Relaxed structures from a DFT study of Ir(MeCp)(chd) adsorbed on Ir(111)

They can include metastable forms and reference structures, such as a clean host or a free molecule. Learned potentials proposed many of the starting structures, and made any amorphous part.

A slab (C12H15Ir151), relaxed in rev-vdW-DF2 with the first 100 atoms held:
178
Lattice="13.643 0 0 -6.8215 11.8152 0 0 0 32.5" pbc="T T F"
Ir 1.364 0.788 6
Ir 4.093 0.788 6
Ir 6.821 0.788 6
Ir 9.55 0.788 6
Ir 12.279 0.788 6
Ir 0 3.151 6
Ir 2.729 3.151 6
Ir 5.457 3.151 6
Ir 8.186 3.151 6
Ir 10.914 3.151 6
Ir -1.364 5.514 6
Ir 1.364 5.514 6
Ir 4.093 5.514 6
Ir 6.822 5.514 6
Ir 9.55 5.514 6
Ir -2.729 7.877 6
Ir 0 7.877 6
Ir 2.729 7.877 6
Ir 5.457 7.877 6
Ir 8.186 7.877 6
Ir -4.093 10.24 6
Ir -1.364 10.24 6
Ir 1.364 10.24 6
Ir 4.093 10.24 6
Ir 6.822 10.24 6
Ir 0 0 8.228
Ir 2.729 0 8.228
Ir 5.457 0 8.228
Ir 8.186 0 8.228
Ir 10.914 0 8.228
Ir -1.364 2.363 8.228
Ir 1.364 2.363 8.228
Ir 4.093 2.363 8.228
Ir 6.822 2.363 8.228
Ir 9.55 2.363 8.228
Ir -2.729 4.726 8.228
Ir 0 4.726 8.228
Ir 2.729 4.726 8.228
Ir 5.457 4.726 8.228
Ir 8.186 4.726 8.228
Ir -4.093 7.089 8.228
Ir -1.364 7.089 8.228
Ir 1.364 7.089 8.228
Ir 4.093 7.089 8.228
Ir 6.821 7.089 8.228
Ir -5.457 9.452 8.228
Ir -2.729 9.452 8.228
Ir 0 9.452 8.228
Ir 2.729 9.452 8.228
Ir 5.457 9.452 8.228
Ir 0 1.575 10.456
Ir 2.729 1.575 10.456
Ir 5.457 1.575 10.456
Ir 8.186 1.575 10.456
Ir 10.914 1.575 10.456
Ir -1.364 3.938 10.456
Ir 1.364 3.938 10.456
Ir 4.093 3.938 10.456
Ir 6.822 3.938 10.456
Ir 9.55 3.938 10.456
Ir -2.729 6.301 10.456
Ir 0 6.301 10.456
Ir 2.729 6.301 10.456
Ir 5.457 6.301 10.456
Ir 8.186 6.301 10.456
Ir -4.093 8.665 10.456
Ir -1.364 8.665 10.456
Ir 1.364 8.665 10.456
Ir 4.093 8.665 10.456
Ir 6.821 8.665 10.456
Ir -5.457 11.027 10.456
Ir -2.729 11.027 10.456
Ir 0 11.027 10.456
Ir 2.729 11.027 10.456
Ir 5.457 11.027 10.456
Ir 1.364 0.788 12.684
Ir 4.093 0.788 12.684
Ir 6.821 0.788 12.684
Ir 9.55 0.788 12.684
Ir 12.279 0.788 12.684
Ir 0 3.151 12.684
Ir 2.729 3.151 12.684
Ir 5.457 3.151 12.684
Ir 8.186 3.151 12.684
Ir 10.914 3.151 12.684
Ir -1.364 5.514 12.684
Ir 1.364 5.514 12.684
Ir 4.093 5.514 12.684
Ir 6.822 5.514 12.684
Ir 9.55 5.514 12.684
Ir -2.729 7.877 12.684
Ir 0 7.877 12.684
Ir 2.729 7.877 12.684
Ir 5.457 7.877 12.684
Ir 8.186 7.877 12.684
Ir -4.093 10.24 12.684
Ir -1.364 10.24 12.684
Ir 1.364 10.24 12.684
Ir 4.093 10.24 12.684
Ir 6.822 10.24 12.684
Ir 1.367 2.361 14.902
Ir 4.096 2.362 14.905
Ir 6.825 2.362 14.904
Ir 9.554 2.365 14.907
Ir 12.279 2.359 14.898
Ir -2.724 4.734 14.918
Ir 0.001 4.727 14.901
Ir 2.732 4.725 14.902
Ir 5.461 4.725 14.903
Ir 8.193 4.727 14.902
Ir -4.082 7.082 14.922
Ir -1.372 7.085 14.922
Ir 1.364 7.089 14.903
Ir 4.096 7.088 14.902
Ir 6.823 7.09 14.901
Ir -5.456 9.449 14.902
Ir -2.727 9.448 14.9
Ir 0.004 9.451 14.902
Ir 2.731 9.451 14.903
Ir 5.46 9.451 14.903
Ir -6.819 11.813 14.902
Ir -4.09 11.813 14.904
Ir -1.362 11.814 14.904
Ir 1.367 11.814 14.903
Ir 4.094 11.812 14.902
Ir 0.002 1.571 17.088
Ir 2.731 1.575 17.088
Ir 5.458 1.575 17.088
Ir 8.185 1.571 17.09
Ir 10.918 1.57 17.089
Ir -1.35 3.917 17.073
Ir 1.369 3.935 17.089
Ir 4.094 3.937 17.088
Ir 6.819 3.938 17.091
Ir 9.538 3.92 17.087
Ir 0.019 6.298 17.08
Ir 2.732 6.302 17.089
Ir 5.457 6.301 17.089
Ir 8.166 6.302 17.081
Ir -4.098 8.684 17.083
Ir -1.358 8.688 17.081
Ir 1.367 8.665 17.09
Ir 4.094 8.665 17.088
Ir 6.821 8.665 17.089
Ir -5.458 11.028 17.088
Ir -2.728 11.029 17.09
Ir 0.002 11.03 17.09
Ir 2.73 11.026 17.088
Ir 5.457 11.027 17.088
Ir -2.726 6.301 17.185
C -2.72 6.288 19.499
H -3.357 7.178 19.565
H 0.898 4.103 19.772
H 9.372 4.659 19.809
C 10.41 4.978 19.897
H -0.655 7.161 19.901
C -1.324 6.304 19.972
C -2.148 4.187 20.374
C -0.94 4.994 20.39
H 11.447 3.13 20.627
C 0.437 4.515 20.694
H 1.079 5.337 21.042
H 0.429 3.716 21.448
Ir -2.408 5.797 21.844
H -1.484 8.207 23.042
H -3.967 7.8 23.131
C -3.249 7.02 23.392
C -1.829 7.223 23.373
H 8.937 5.35 23.482
H 10.847 3.673 23.587
C 9.981 5.655 23.554
C -2.551 4.737 23.674
H 0.103 6.574 24.033
H -0.549 4.371 24.345
C -0.938 6.524 24.384
C -1.377 5.059 24.576
H -0.971 7.075 25.341
H -1.661 4.859 25.625

A slab (C12H15Ir151), relaxed in rev-vdW-DF2 with the first 100 atoms held:
178
Lattice="13.643 0 0 -6.8215 11.8152 0 0 0 32.5" pbc="T T F"
Ir 1.364 0.788 6
Ir 4.093 0.788 6
Ir 6.821 0.788 6
Ir 9.55 0.788 6
Ir 12.279 0.788 6
Ir 0 3.151 6
Ir 2.729 3.151 6
Ir 5.457 3.151 6
Ir 8.186 3.151 6
Ir 10.914 3.151 6
Ir -1.364 5.514 6
Ir 1.364 5.514 6
Ir 4.093 5.514 6
Ir 6.822 5.514 6
Ir 9.55 5.514 6
Ir -2.729 7.877 6
Ir 0 7.877 6
Ir 2.729 7.877 6
Ir 5.457 7.877 6
Ir 8.186 7.877 6
Ir -4.093 10.24 6
Ir -1.364 10.24 6
Ir 1.364 10.24 6
Ir 4.093 10.24 6
Ir 6.822 10.24 6
Ir 0 0 8.228
Ir 2.729 0 8.228
Ir 5.457 0 8.228
Ir 8.186 0 8.228
Ir 10.914 0 8.228
Ir -1.364 2.363 8.228
Ir 1.364 2.363 8.228
Ir 4.093 2.363 8.228
Ir 6.822 2.363 8.228
Ir 9.55 2.363 8.228
Ir -2.729 4.726 8.228
Ir 0 4.726 8.228
Ir 2.729 4.726 8.228
Ir 5.457 4.726 8.228
Ir 8.186 4.726 8.228
Ir -4.093 7.089 8.228
Ir -1.364 7.089 8.228
Ir 1.364 7.089 8.228
Ir 4.093 7.089 8.228
Ir 6.821 7.089 8.228
Ir -5.457 9.452 8.228
Ir -2.729 9.452 8.228
Ir 0 9.452 8.228
Ir 2.729 9.452 8.228
Ir 5.457 9.452 8.228
Ir 0 1.575 10.456
Ir 2.729 1.575 10.456
Ir 5.457 1.575 10.456
Ir 8.186 1.575 10.456
Ir 10.914 1.575 10.456
Ir -1.364 3.938 10.456
Ir 1.364 3.938 10.456
Ir 4.093 3.938 10.456
Ir 6.822 3.938 10.456
Ir 9.55 3.938 10.456
Ir -2.729 6.301 10.456
Ir 0 6.301 10.456
Ir 2.729 6.301 10.456
Ir 5.457 6.301 10.456
Ir 8.186 6.301 10.456
Ir -4.093 8.665 10.456
Ir -1.364 8.665 10.456
Ir 1.364 8.665 10.456
Ir 4.093 8.665 10.456
Ir 6.821 8.665 10.456
Ir -5.457 11.027 10.456
Ir -2.729 11.027 10.456
Ir 0 11.027 10.456
Ir 2.729 11.027 10.456
Ir 5.457 11.027 10.456
Ir 1.364 0.788 12.684
Ir 4.093 0.788 12.684
Ir 6.821 0.788 12.684
Ir 9.55 0.788 12.684
Ir 12.279 0.788 12.684
Ir 0 3.151 12.684
Ir 2.729 3.151 12.684
Ir 5.457 3.151 12.684
Ir 8.186 3.151 12.684
Ir 10.914 3.151 12.684
Ir -1.364 5.514 12.684
Ir 1.364 5.514 12.684
Ir 4.093 5.514 12.684
Ir 6.822 5.514 12.684
Ir 9.55 5.514 12.684
Ir -2.729 7.877 12.684
Ir 0 7.877 12.684
Ir 2.729 7.877 12.684
Ir 5.457 7.877 12.684
Ir 8.186 7.877 12.684
Ir -4.093 10.24 12.684
Ir -1.364 10.24 12.684
Ir 1.364 10.24 12.684
Ir 4.093 10.24 12.684
Ir 6.822 10.24 12.684
Ir -0.001 0 14.906
Ir 2.731 -0.001 14.904
Ir 5.462 -0.001 14.905
Ir -1.363 2.359 14.906
Ir 1.366 2.361 14.904
Ir 4.095 2.361 14.903
Ir 6.824 2.359 14.903
Ir 9.553 2.357 14.901
Ir -2.726 4.724 14.902
Ir 0.003 4.725 14.902
Ir 2.731 4.724 14.901
Ir 5.458 4.724 14.898
Ir 8.188 4.724 14.902
Ir -4.09 7.088 14.905
Ir -1.361 7.089 14.903
Ir 1.368 7.09 14.901
Ir 4.092 7.09 14.905
Ir 6.823 7.089 14.9
Ir -5.454 9.452 14.901
Ir -2.725 9.451 14.903
Ir 0.007 9.454 14.902
Ir 2.73 9.465 14.918
Ir 5.455 9.453 14.903
Ir 1.381 11.805 14.925
Ir 4.085 11.806 14.921
Ir 0.006 1.576 17.091
Ir 2.729 1.576 17.089
Ir 5.454 1.577 17.089
Ir 8.172 1.591 17.075
Ir 10.927 1.591 17.079
Ir -1.362 3.943 17.09
Ir 1.366 3.938 17.089
Ir 4.093 3.939 17.088
Ir 6.821 3.941 17.089
Ir 9.551 3.944 17.085
Ir -2.727 6.301 17.088
Ir 0.001 6.3 17.092
Ir 2.724 6.295 17.085
Ir 5.464 6.296 17.081
Ir 8.186 6.302 17.088
Ir 1.36 8.649 17.081
Ir -4.092 8.664 17.089
Ir -1.366 8.663 17.089
Ir 4.099 8.665 17.081
Ir 6.827 8.662 17.086
Ir -5.454 11.027 17.09
Ir -2.728 11.027 17.09
Ir -0.015 11.027 17.083
Ir 5.474 11.021 17.09
Ir 2.734 11.029 17.279
H 10.403 1.322 19.445
C 2.708 11.14 19.392
H 4.162 7.021 19.489
H 1.018 9.645 19.572
H 3.843 10.671 19.633
H 8.669 1.241 19.786
C 9.634 0.742 19.992
H 6.16 8.725 20.078
C 1.713 10.296 20.108
C 4.313 7.509 20.451
H 1.754 6.433 20.706
C 5.386 8.403 20.777
Ir 3.486 9.547 21.046
C 9.949 0.729 21.486
C 1.619 10.473 21.522
C 3.459 7.394 21.589
H 11.028 0.875 21.654
C 2.24 6.538 21.687
H 9.435 1.567 21.991
H 2.518 5.529 22.03
C 5.258 8.812 22.139
H 0.889 9.908 22.106
C 2.694 11.235 22.107
H 1.513 6.948 22.402
C 4.038 8.222 22.636
H 5.934 9.465 22.683
H 2.79 11.178 23.197
H 3.639 8.334 23.643

A slab (C12H15Ir151), relaxed in rev-vdW-DF2 with the first 100 atoms held:
178
Lattice="13.643 0 0 -6.8215 11.8152 0 0 0 32.5" pbc="T T F"
Ir 1.364 0.788 6
Ir 4.093 0.788 6
Ir 6.821 0.788 6
Ir 9.55 0.788 6
Ir 12.279 0.788 6
Ir 0 3.151 6
Ir 2.729 3.151 6
Ir 5.457 3.151 6
Ir 8.186 3.151 6
Ir 10.914 3.151 6
Ir -1.364 5.514 6
Ir 1.364 5.514 6
Ir 4.093 5.514 6
Ir 6.822 5.514 6
Ir 9.55 5.514 6
Ir -2.729 7.877 6
Ir 0 7.877 6
Ir 2.729 7.877 6
Ir 5.457 7.877 6
Ir 8.186 7.877 6
Ir -4.093 10.24 6
Ir -1.364 10.24 6
Ir 1.364 10.24 6
Ir 4.093 10.24 6
Ir 6.822 10.24 6
Ir 0 0 8.228
Ir 2.729 0 8.228
Ir 5.457 0 8.228
Ir 8.186 0 8.228
Ir 10.914 0 8.228
Ir -1.364 2.363 8.228
Ir 1.364 2.363 8.228
Ir 4.093 2.363 8.228
Ir 6.822 2.363 8.228
Ir 9.55 2.363 8.228
Ir -2.729 4.726 8.228
Ir 0 4.726 8.228
Ir 2.729 4.726 8.228
Ir 5.457 4.726 8.228
Ir 8.186 4.726 8.228
Ir -4.093 7.089 8.228
Ir -1.364 7.089 8.228
Ir 1.364 7.089 8.228
Ir 4.093 7.089 8.228
Ir 6.821 7.089 8.228
Ir -5.457 9.452 8.228
Ir -2.729 9.452 8.228
Ir 0 9.452 8.228
Ir 2.729 9.452 8.228
Ir 5.457 9.452 8.228
Ir 0 1.575 10.456
Ir 2.729 1.575 10.456
Ir 5.457 1.575 10.456
Ir 8.186 1.575 10.456
Ir 10.914 1.575 10.456
Ir -1.364 3.938 10.456
Ir 1.364 3.938 10.456
Ir 4.093 3.938 10.456
Ir 6.822 3.938 10.456
Ir 9.55 3.938 10.456
Ir -2.729 6.301 10.456
Ir 0 6.301 10.456
Ir 2.729 6.301 10.456
Ir 5.457 6.301 10.456
Ir 8.186 6.301 10.456
Ir -4.093 8.665 10.456
Ir -1.364 8.665 10.456
Ir 1.364 8.665 10.456
Ir 4.093 8.665 10.456
Ir 6.821 8.665 10.456
Ir -5.457 11.027 10.456
Ir -2.729 11.027 10.456
Ir 0 11.027 10.456
Ir 2.729 11.027 10.456
Ir 5.457 11.027 10.456
Ir 1.364 0.788 12.684
Ir 4.093 0.788 12.684
Ir 6.821 0.788 12.684
Ir 9.55 0.788 12.684
Ir 12.279 0.788 12.684
Ir 0 3.151 12.684
Ir 2.729 3.151 12.684
Ir 5.457 3.151 12.684
Ir 8.186 3.151 12.684
Ir 10.914 3.151 12.684
Ir -1.364 5.514 12.684
Ir 1.364 5.514 12.684
Ir 4.093 5.514 12.684
Ir 6.822 5.514 12.684
Ir 9.55 5.514 12.684
Ir -2.729 7.877 12.684
Ir 0 7.877 12.684
Ir 2.729 7.877 12.684
Ir 5.457 7.877 12.684
Ir 8.186 7.877 12.684
Ir -4.093 10.24 12.684
Ir -1.364 10.24 12.684
Ir 1.364 10.24 12.684
Ir 4.093 10.24 12.684
Ir 6.822 10.24 12.684
Ir 0.001 0.005 14.918
Ir 2.726 0.003 14.9
Ir 5.457 -0.001 14.902
Ir 8.187 -0.001 14.901
Ir -1.357 2.367 14.919
Ir 1.353 2.375 14.931
Ir 4.089 2.363 14.901
Ir 6.822 2.363 14.9
Ir 9.553 2.365 14.899
Ir -2.714 4.719 14.918
Ir 0.001 4.72 14.917
Ir 2.727 4.724 14.914
Ir 5.462 4.726 14.9
Ir 8.191 4.726 14.902
Ir -4.089 7.083 14.902
Ir -1.364 7.085 14.901
Ir 1.368 7.085 14.9
Ir 4.096 7.086 14.9
Ir 6.825 7.087 14.902
Ir -5.455 9.448 14.9
Ir -2.728 9.451 14.9
Ir 0.001 9.451 14.901
Ir 2.731 9.451 14.9
Ir 5.461 9.451 14.898
Ir 4.098 11.814 14.901
Ir -0.01 1.532 17.146
Ir 2.75 1.557 17.08
Ir 5.459 1.574 17.086
Ir 8.179 1.575 17.088
Ir 10.873 1.557 17.07
Ir 4.109 3.937 17.082
Ir 6.827 3.937 17.09
Ir 9.543 3.936 17.086
Ir -2.73 6.308 17.086
Ir -0.005 6.342 17.071
Ir 2.741 6.316 17.085
Ir 5.462 6.302 17.087
Ir 8.186 6.3 17.087
Ir -4.09 8.659 17.089
Ir -1.368 8.671 17.087
Ir 1.367 8.669 17.087
Ir 4.094 8.664 17.087
Ir 6.823 8.659 17.087
Ir -5.445 11.01 17.084
Ir -2.728 11.026 17.088
Ir 0 11.027 17.084
Ir 2.726 11.021 17.087
Ir 5.451 11.008 17.085
Ir -1.354 3.929 17.172
Ir 1.394 3.978 17.162
C -0.603 3.528 19.167
C 0.8 4.061 19.328
C -0.443 2.042 19.385
H 12.351 1.375 19.544
H 3.666 3.222 19.615
H 0.926 5.108 19.624
H -1.436 4.056 19.689
C 0.873 1.792 19.967
C 1.579 3.03 20.055
H 1.276 0.804 20.183
C 2.993 3.204 20.496
H 3.132 4.158 21.027
H 3.315 2.377 21.144
Ir -0.127 3.003 21.486
H 11.103 1.788 22.243
C 12.022 2.103 22.749
H -2.302 4.227 22.869
C -1.503 3.504 23.043
H 12.729 0.11 23.054
C 0.788 2.827 23.378
H 1.843 3.117 23.424
C -0.168 3.914 23.386
H 0.1 4.963 23.519
C 12.678 1.053 23.62
H 1.196 0.756 23.769
C 0.443 1.509 24.046
H 12.035 0.852 24.496
H 0.511 1.63 25.142

A slab (C12H15Ir151), relaxed in rev-vdW-DF2 with the first 100 atoms held:
178
Lattice="13.643 0 0 -6.8215 11.8152 0 0 0 32.5" pbc="T T F"
Ir 1.364 0.788 6
Ir 4.093 0.788 6
Ir 6.821 0.788 6
Ir 9.55 0.788 6
Ir 12.279 0.788 6
Ir 0 3.151 6
Ir 2.729 3.151 6
Ir 5.457 3.151 6
Ir 8.186 3.151 6
Ir 10.914 3.151 6
Ir -1.364 5.514 6
Ir 1.364 5.514 6
Ir 4.093 5.514 6
Ir 6.822 5.514 6
Ir 9.55 5.514 6
Ir -2.729 7.877 6
Ir 0 7.877 6
Ir 2.729 7.877 6
Ir 5.457 7.877 6
Ir 8.186 7.877 6
Ir -4.093 10.24 6
Ir -1.364 10.24 6
Ir 1.364 10.24 6
Ir 4.093 10.24 6
Ir 6.822 10.24 6
Ir 0 0 8.228
Ir 2.729 0 8.228
Ir 5.457 0 8.228
Ir 8.186 0 8.228
Ir 10.914 0 8.228
Ir -1.364 2.363 8.228
Ir 1.364 2.363 8.228
Ir 4.093 2.363 8.228
Ir 6.822 2.363 8.228
Ir 9.55 2.363 8.228
Ir -2.729 4.726 8.228
Ir 0 4.726 8.228
Ir 2.729 4.726 8.228
Ir 5.457 4.726 8.228
Ir 8.186 4.726 8.228
Ir -4.093 7.089 8.228
Ir -1.364 7.089 8.228
Ir 1.364 7.089 8.228
Ir 4.093 7.089 8.228
Ir 6.821 7.089 8.228
Ir -5.457 9.452 8.228
Ir -2.729 9.452 8.228
Ir 0 9.452 8.228
Ir 2.729 9.452 8.228
Ir 5.457 9.452 8.228
Ir 0 1.575 10.456
Ir 2.729 1.575 10.456
Ir 5.457 1.575 10.456
Ir 8.186 1.575 10.456
Ir 10.914 1.575 10.456
Ir -1.364 3.938 10.456
Ir 1.364 3.938 10.456
Ir 4.093 3.938 10.456
Ir 6.822 3.938 10.456
Ir 9.55 3.938 10.456
Ir -2.729 6.301 10.456
Ir 0 6.301 10.456
Ir 2.729 6.301 10.456
Ir 5.457 6.301 10.456
Ir 8.186 6.301 10.456
Ir -4.093 8.665 10.456
Ir -1.364 8.665 10.456
Ir 1.364 8.665 10.456
Ir 4.093 8.665 10.456
Ir 6.821 8.665 10.456
Ir -5.457 11.027 10.456
Ir -2.729 11.027 10.456
Ir 0 11.027 10.456
Ir 2.729 11.027 10.456
Ir 5.457 11.027 10.456
Ir 1.364 0.788 12.684
Ir 4.093 0.788 12.684
Ir 6.821 0.788 12.684
Ir 9.55 0.788 12.684
Ir 12.279 0.788 12.684
Ir 0 3.151 12.684
Ir 2.729 3.151 12.684
Ir 5.457 3.151 12.684
Ir 8.186 3.151 12.684
Ir 10.914 3.151 12.684
Ir -1.364 5.514 12.684
Ir 1.364 5.514 12.684
Ir 4.093 5.514 12.684
Ir 6.822 5.514 12.684
Ir 9.55 5.514 12.684
Ir -2.729 7.877 12.684
Ir 0 7.877 12.684
Ir 2.729 7.877 12.684
Ir 5.457 7.877 12.684
Ir 8.186 7.877 12.684
Ir -4.093 10.24 12.684
Ir -1.364 10.24 12.684
Ir 1.364 10.24 12.684
Ir 4.093 10.24 12.684
Ir 6.822 10.24 12.684
Ir -1.361 2.361 14.902
Ir 1.369 2.363 14.903
Ir 4.093 2.365 14.906
Ir 6.823 2.362 14.903
Ir 9.552 2.362 14.905
Ir -2.725 4.725 14.902
Ir 0.008 4.727 14.901
Ir 2.732 4.742 14.925
Ir 5.455 4.726 14.902
Ir 8.187 4.725 14.903
Ir -4.091 7.088 14.902
Ir -1.359 7.089 14.906
Ir 1.379 7.083 14.921
Ir 4.083 7.08 14.918
Ir 6.821 7.089 14.902
Ir 0.002 9.448 14.905
Ir 2.732 9.445 14.903
Ir 5.459 9.448 14.904
Ir -5.455 9.451 14.902
Ir -2.725 9.45 14.904
Ir -6.818 11.813 14.898
Ir -4.09 11.814 14.904
Ir -1.363 11.814 14.904
Ir 1.365 11.813 14.901
Ir 4.094 11.813 14.899
Ir -0.001 1.571 17.089
Ir 2.73 1.57 17.09
Ir 5.458 1.574 17.09
Ir 8.187 1.575 17.089
Ir 10.915 1.573 17.088
Ir -1.369 3.935 17.085
Ir 1.358 3.915 17.076
Ir 4.102 3.926 17.084
Ir 6.825 3.935 17.087
Ir 9.551 3.938 17.088
Ir -2.732 6.3 17.089
Ir -0.017 6.302 17.078
Ir 5.471 6.302 17.08
Ir 8.187 6.302 17.091
Ir -4.093 8.665 17.09
Ir -1.367 8.667 17.09
Ir 1.361 8.681 17.088
Ir 4.092 8.668 17.083
Ir 6.83 8.662 17.087
Ir -5.457 11.026 17.088
Ir -2.729 11.026 17.089
Ir 0 11.029 17.091
Ir 2.729 11.031 17.087
Ir 5.46 11.036 17.081
Ir 2.725 6.306 17.28
H 0.486 5.911 19.446
C 2.641 6.233 19.393
H 5.343 9.666 19.49
H 4.81 5.613 19.581
H 2.426 7.444 19.63
H 1.475 4.484 19.786
C 1.385 5.567 19.993
C 3.885 5.85 20.113
H 2.829 10.443 20.059
C 4.844 9.537 20.451
H 7.118 7.949 20.727
C 3.512 9.966 20.765
Ir 3.562 7.75 21.045
C 3.784 5.68 21.528
C 1.227 5.838 21.488
C 5.39 8.882 21.595
H 0.521 6.667 21.656
C 6.763 8.307 21.704
H 0.798 4.952 21.992
H 4.652 5.372 22.115
C 2.562 6.179 22.109
H 7.468 9.079 22.052
C 3.225 9.646 22.127
H 6.797 7.474 22.421
C 4.374 8.935 22.635
H 2.309 9.87 22.664
H 2.557 6.294 23.199
H 4.486 8.541 23.644
